Relaxed structures from a DFT study of the solute Mn on the (100) surface of Cu (Fm-3m); unreconstructed, with the step along [011], on the vicinal (9 -1 1) surface with terraces 11.4 Å wide, one Mn per 7.6 Å of step

They can include metastable forms, forms that only their symmetry keeps from distorting, and reference structures, such as a clean host or a free molecule. Many lattices were held, and may come from another functional.

A slab (80 Cu and 1 Mn atoms, net moment 4.3 μB), relaxed in PBEsol with the first 39 atoms held:
81
Lattice="7.5721 0 0 3.786 11.4974 0 0 0 24.2" pbc="T T F"
Cu 1.262 2.078 5.507
Cu 3.786 2.078 5.507
Cu 6.31 2.078 5.507
Cu 3.786 4.571 5.898
Cu 6.31 4.571 5.898
Cu 8.834 4.571 5.898
Cu 3.786 7.065 6.29
Cu 6.31 7.065 6.29
Cu 8.834 7.065 6.29
Cu 3.786 9.558 6.682
Cu 6.31 9.558 6.682
Cu 8.834 9.558 6.682
Cu 2.524 0.554 7.074
Cu 5.048 0.554 7.074
Cu 7.572 0.554 7.074
Cu 2.524 3.048 7.466
Cu 5.048 3.048 7.466
Cu 7.572 3.048 7.466
Cu 2.524 5.541 7.857
Cu 5.048 5.541 7.857
Cu 7.572 5.541 7.857
Cu 5.048 8.034 8.249
Cu 7.572 8.034 8.249
Cu 10.096 8.034 8.249
Cu 5.048 10.528 8.641
Cu 7.572 10.528 8.641
Cu 10.096 10.528 8.641
Cu 1.262 1.524 9.033
Cu 3.786 1.524 9.033
Cu 6.31 1.524 9.033
Cu 3.786 4.017 9.425
Cu 6.31 4.017 9.425
Cu 8.834 4.017 9.425
Cu 3.786 6.511 9.816
Cu 6.31 6.511 9.816
Cu 8.834 6.511 9.816
Cu 3.786 9.004 10.208
Cu 6.31 9.004 10.208
Cu 8.834 9.004 10.208
Cu 2.524 -0.001 10.605
Cu 5.049 0 10.605
Cu 7.571 0 10.605
Cu 2.524 2.482 11.006
Cu 5.047 2.481 10.999
Cu 7.573 2.481 10.999
Cu 2.524 4.976 11.391
Cu 5.045 4.978 11.385
Cu 7.575 4.978 11.385
Cu 2.524 7.481 11.78
Cu 5.047 7.483 11.774
Cu 7.573 7.483 11.774
Cu 5.049 9.979 12.177
Cu 7.571 9.979 12.177
Cu 10.096 9.985 12.183
Cu 1.258 0.942 12.587
Cu 3.79 0.942 12.587
Cu 6.31 0.951 12.597
Cu 6.31 3.443 12.944
Cu 1.267 3.448 12.974
Cu 3.781 3.448 12.974
Cu 3.781 5.944 13.348
Cu 8.839 5.944 13.348
Cu 6.31 5.954 13.323
Cu 6.31 8.434 13.726
Cu 3.789 8.458 13.72
Cu 8.831 8.458 13.72
Cu 6.31 10.944 14.189
Cu 3.792 10.981 14.198
Cu 8.828 10.981 14.198
Cu 2.524 1.901 14.489
Cu 5.042 1.963 14.507
Cu 7.578 1.963 14.507
Cu 5.076 4.435 14.853
Cu 7.544 4.435 14.853
Mn 2.524 4.413 15.027
Cu 5.041 6.892 15.247
Cu 7.579 6.892 15.247
Cu 2.524 6.965 15.246
Cu 5.046 9.354 15.599
Cu 7.575 9.354 15.599
Cu 10.096 9.406 15.595

A slab (80 Cu and 1 Mn atoms, net moment 4 μB), relaxed in PBEsol with the first 39 atoms held:
81
Lattice="7.5721 0 0 3.786 11.4974 0 0 0 24.2" pbc="T T F"
Cu 1.262 2.078 5.507
Cu 3.786 2.078 5.507
Cu 6.31 2.078 5.507
Cu 3.786 4.571 5.898
Cu 6.31 4.571 5.898
Cu 8.834 4.571 5.898
Cu 3.786 7.065 6.29
Cu 6.31 7.065 6.29
Cu 8.834 7.065 6.29
Cu 3.786 9.558 6.682
Cu 6.31 9.558 6.682
Cu 8.834 9.558 6.682
Cu 2.524 0.554 7.074
Cu 5.048 0.554 7.074
Cu 7.572 0.554 7.074
Cu 2.524 3.048 7.466
Cu 5.048 3.048 7.466
Cu 7.572 3.048 7.466
Cu 2.524 5.541 7.857
Cu 5.048 5.541 7.857
Cu 7.572 5.541 7.857
Cu 5.048 8.034 8.249
Cu 7.572 8.034 8.249
Cu 10.096 8.034 8.249
Cu 5.048 10.528 8.641
Cu 7.572 10.528 8.641
Cu 10.096 10.528 8.641
Cu 1.262 1.524 9.033
Cu 3.786 1.524 9.033
Cu 6.31 1.524 9.033
Cu 3.786 4.017 9.425
Cu 6.31 4.017 9.425
Cu 8.834 4.017 9.425
Cu 3.786 6.511 9.816
Cu 6.31 6.511 9.816
Cu 8.834 6.511 9.816
Cu 3.786 9.004 10.208
Cu 6.31 9.004 10.208
Cu 8.834 9.004 10.208
Cu 2.525 0 10.607
Cu 5.048 0.002 10.612
Cu 7.571 0 10.607
Cu 2.522 2.487 10.999
Cu 5.048 2.488 11.004
Cu 7.574 2.487 10.999
Cu 2.521 4.981 11.379
Cu 5.048 4.986 11.381
Cu 7.575 4.981 11.379
Cu 2.523 7.483 11.779
Cu 5.048 7.485 11.775
Cu 7.573 7.483 11.779
Cu 5.048 9.976 12.177
Cu 7.574 9.984 12.193
Cu 10.094 9.984 12.193
Cu 1.262 0.942 12.593
Cu 3.781 0.961 12.593
Cu 6.315 0.961 12.593
Cu 1.262 3.436 12.963
Cu 3.781 3.47 12.952
Cu 6.315 3.47 12.952
Cu 8.834 5.929 13.333
Cu 3.784 5.955 13.334
Cu 6.312 5.955 13.334
Cu 3.786 8.447 13.727
Cu 6.31 8.447 13.727
Cu 8.834 8.429 13.736
Cu 3.797 10.962 14.206
Cu 6.299 10.962 14.206
Mn 8.834 11.01 14.289
Cu 2.534 1.938 14.502
Cu 7.562 1.938 14.502
Cu 5.048 2.034 14.495
Cu 2.525 4.416 14.861
Cu 7.571 4.416 14.861
Cu 5.048 4.479 14.868
Cu 2.524 6.876 15.242
Cu 7.572 6.876 15.242
Cu 5.048 6.931 15.251
Cu 7.555 9.322 15.631
Cu 10.113 9.322 15.631
Cu 5.048 9.373 15.609

A slab (80 Cu and 1 Mn atoms, net moment 4.3 μB), relaxed in PBEsol with the first 39 atoms held:
81
Lattice="7.5721 0 0 3.786 11.4974 0 0 0 24.2" pbc="T T F"
Cu 1.262 2.078 5.507
Cu 3.786 2.078 5.507
Cu 6.31 2.078 5.507
Cu 3.786 4.571 5.898
Cu 6.31 4.571 5.898
Cu 8.834 4.571 5.898
Cu 3.786 7.065 6.29
Cu 6.31 7.065 6.29
Cu 8.834 7.065 6.29
Cu 3.786 9.558 6.682
Cu 6.31 9.558 6.682
Cu 8.834 9.558 6.682
Cu 2.524 0.554 7.074
Cu 5.048 0.554 7.074
Cu 7.572 0.554 7.074
Cu 2.524 3.048 7.466
Cu 5.048 3.048 7.466
Cu 7.572 3.048 7.466
Cu 2.524 5.541 7.857
Cu 5.048 5.541 7.857
Cu 7.572 5.541 7.857
Cu 5.048 8.034 8.249
Cu 7.572 8.034 8.249
Cu 10.096 8.034 8.249
Cu 5.048 10.528 8.641
Cu 7.572 10.528 8.641
Cu 10.096 10.528 8.641
Cu 1.262 1.524 9.033
Cu 3.786 1.524 9.033
Cu 6.31 1.524 9.033
Cu 3.786 4.017 9.425
Cu 6.31 4.017 9.425
Cu 8.834 4.017 9.425
Cu 3.786 6.511 9.816
Cu 6.31 6.511 9.816
Cu 8.834 6.511 9.816
Cu 3.786 9.004 10.208
Cu 6.31 9.004 10.208
Cu 8.834 9.004 10.208
Cu 2.524 0.001 10.609
Cu 5.049 0 10.61
Cu 7.571 0 10.61
Cu 2.524 2.489 11.001
Cu 5.049 2.484 11.005
Cu 7.571 2.484 11.005
Cu 2.524 4.976 11.387
Cu 5.049 4.975 11.385
Cu 7.571 4.975 11.385
Cu 2.524 7.478 11.78
Cu 5.046 7.475 11.772
Cu 7.574 7.475 11.772
Cu 5.047 9.982 12.184
Cu 7.573 9.982 12.184
Cu 10.096 9.98 12.189
Cu 6.31 0.949 12.597
Cu 1.263 0.955 12.589
Cu 3.785 0.955 12.589
Cu 1.26 3.45 12.969
Cu 3.788 3.45 12.969
Cu 6.31 3.451 12.97
Cu 3.79 5.941 13.336
Cu 6.31 5.945 13.346
Cu 8.83 5.941 13.336
Cu 3.78 8.45 13.729
Cu 6.31 8.434 13.703
Cu 8.84 8.45 13.729
Cu 3.789 10.977 14.205
Cu 6.31 10.985 14.189
Cu 8.831 10.977 14.205
Cu 2.524 1.951 14.504
Cu 5.048 1.95 14.507
Cu 7.572 1.95 14.507
Cu 2.524 4.422 14.869
Cu 5.048 4.437 14.872
Cu 7.572 4.437 14.872
Cu 2.524 6.89 15.233
Cu 5.04 6.922 15.253
Cu 7.58 6.922 15.253
Cu 5.076 9.375 15.579
Cu 7.544 9.375 15.579
Mn 10.096 9.389 15.743

A slab (81 Cu and 1 Mn atoms, net moment 4.3 μB), relaxed in PBEsol with the first 39 atoms held:
82
Lattice="7.5721 0 0 3.786 11.4974 0 0 0 24.2" pbc="T T F"
Cu 1.262 2.078 5.507
Cu 3.786 2.078 5.507
Cu 6.31 2.078 5.507
Cu 3.786 4.571 5.898
Cu 6.31 4.571 5.898
Cu 8.834 4.571 5.898
Cu 3.786 7.065 6.29
Cu 6.31 7.065 6.29
Cu 8.834 7.065 6.29
Cu 3.786 9.558 6.682
Cu 6.31 9.558 6.682
Cu 8.834 9.558 6.682
Cu 2.524 0.554 7.074
Cu 5.048 0.554 7.074
Cu 7.572 0.554 7.074
Cu 2.524 3.048 7.466
Cu 5.048 3.048 7.466
Cu 7.572 3.048 7.466
Cu 2.524 5.541 7.857
Cu 5.048 5.541 7.857
Cu 7.572 5.541 7.857
Cu 5.048 8.034 8.249
Cu 7.572 8.034 8.249
Cu 10.096 8.034 8.249
Cu 5.048 10.528 8.641
Cu 7.572 10.528 8.641
Cu 10.096 10.528 8.641
Cu 1.262 1.524 9.033
Cu 3.786 1.524 9.033
Cu 6.31 1.524 9.033
Cu 3.786 4.017 9.425
Cu 6.31 4.017 9.425
Cu 8.834 4.017 9.425
Cu 3.786 6.511 9.816
Cu 6.31 6.511 9.816
Cu 8.834 6.511 9.816
Cu 3.786 9.004 10.208
Cu 6.31 9.004 10.208
Cu 8.834 9.004 10.208
Cu 2.524 0.003 10.604
Cu 3.789 11.496 10.603
Cu 8.831 11.496 10.603
Cu 2.524 2.488 11.003
Cu 5.047 2.487 11.006
Cu 7.573 2.487 11.006
Cu 2.524 4.978 11.383
Cu 5.048 4.979 11.386
Cu 7.572 4.979 11.386
Cu 2.524 7.473 11.774
Cu 5.052 7.482 11.776
Cu 7.569 7.482 11.776
Cu 5.053 9.979 12.177
Cu 7.567 9.979 12.177
Cu 10.096 9.975 12.184
Cu 1.266 0.959 12.585
Cu 3.782 0.959 12.585
Cu 6.31 0.951 12.574
Cu 1.261 3.45 12.967
Cu 3.787 3.45 12.967
Cu 6.31 3.451 12.964
Cu 3.788 5.942 13.342
Cu 8.832 5.942 13.342
Cu 6.31 5.953 13.342
Cu 3.787 8.438 13.719
Cu 8.833 8.438 13.719
Cu 6.31 8.463 13.742
Cu 3.826 10.959 14.165
Cu 6.31 10.978 14.202
Cu 8.794 10.959 14.165
Cu 2.524 1.951 14.509
Cu 5.045 1.954 14.537
Cu 7.575 1.954 14.537
Cu 2.524 4.429 14.865
Cu 5.05 4.436 14.871
Cu 7.571 4.436 14.871
Cu 2.524 6.909 15.243
Cu 5.048 6.922 15.245
Cu 7.572 6.922 15.245
Cu 5.034 9.389 15.621
Cu 7.586 9.389 15.621
Cu 10.096 9.379 15.608
Mn 6.31 0.365 16.06

A slab (81 Cu and 1 Mn atoms, net moment 4.4 μB), relaxed in PBEsol with the first 39 atoms held:
82
Lattice="7.5721 0 0 3.786 11.4974 0 0 0 24.2" pbc="T T F"
Cu 1.262 2.078 5.507
Cu 3.786 2.078 5.507
Cu 6.31 2.078 5.507
Cu 3.786 4.571 5.898
Cu 6.31 4.571 5.898
Cu 8.834 4.571 5.898
Cu 3.786 7.065 6.29
Cu 6.31 7.065 6.29
Cu 8.834 7.065 6.29
Cu 3.786 9.558 6.682
Cu 6.31 9.558 6.682
Cu 8.834 9.558 6.682
Cu 2.524 0.554 7.074
Cu 5.048 0.554 7.074
Cu 7.572 0.554 7.074
Cu 2.524 3.048 7.466
Cu 5.048 3.048 7.466
Cu 7.572 3.048 7.466
Cu 2.524 5.541 7.857
Cu 5.048 5.541 7.857
Cu 7.572 5.541 7.857
Cu 5.048 8.034 8.249
Cu 7.572 8.034 8.249
Cu 10.096 8.034 8.249
Cu 5.048 10.528 8.641
Cu 7.572 10.528 8.641
Cu 10.096 10.528 8.641
Cu 1.262 1.524 9.033
Cu 3.786 1.524 9.033
Cu 6.31 1.524 9.033
Cu 3.786 4.017 9.425
Cu 6.31 4.017 9.425
Cu 8.834 4.017 9.425
Cu 3.786 6.511 9.816
Cu 6.31 6.511 9.816
Cu 8.834 6.511 9.816
Cu 3.786 9.004 10.208
Cu 6.31 9.004 10.208
Cu 8.834 9.004 10.208
Cu 3.785 11.494 10.606
Cu 6.311 11.494 10.606
Cu 8.834 11.495 10.606
Cu 2.528 2.478 11.003
Cu 5.048 2.482 11.001
Cu 7.568 2.478 11.003
Cu 2.527 4.98 11.383
Cu 5.048 4.979 11.379
Cu 7.569 4.98 11.383
Cu 2.525 7.481 11.776
Cu 5.048 7.48 11.775
Cu 7.571 7.481 11.776
Cu 5.048 9.977 12.186
Cu 7.571 9.982 12.185
Cu 10.097 9.982 12.185
Cu 1.262 0.946 12.588
Cu 3.79 0.947 12.592
Cu 6.306 0.947 12.592
Cu 1.262 3.454 12.942
Cu 3.788 3.453 12.957
Cu 6.308 3.453 12.957
Cu 3.788 5.943 13.335
Cu 6.308 5.943 13.335
Cu 8.834 5.944 13.332
Cu 3.786 8.44 13.723
Cu 6.31 8.44 13.723
Cu 8.834 8.445 13.721
Cu 3.787 10.968 14.205
Cu 6.309 10.968 14.205
Cu 8.834 10.976 14.204
Cu 2.547 1.932 14.513
Cu 7.549 1.932 14.513
Cu 5.048 1.956 14.511
Cu 2.544 4.446 14.896
Cu 5.048 4.428 14.878
Cu 7.552 4.446 14.896
Cu 2.524 6.906 15.247
Cu 5.048 6.897 15.245
Cu 7.572 6.906 15.247
Cu 5.048 9.353 15.598
Cu 7.573 9.36 15.595
Cu 10.095 9.36 15.595
Mn 1.262 2.93 16.358
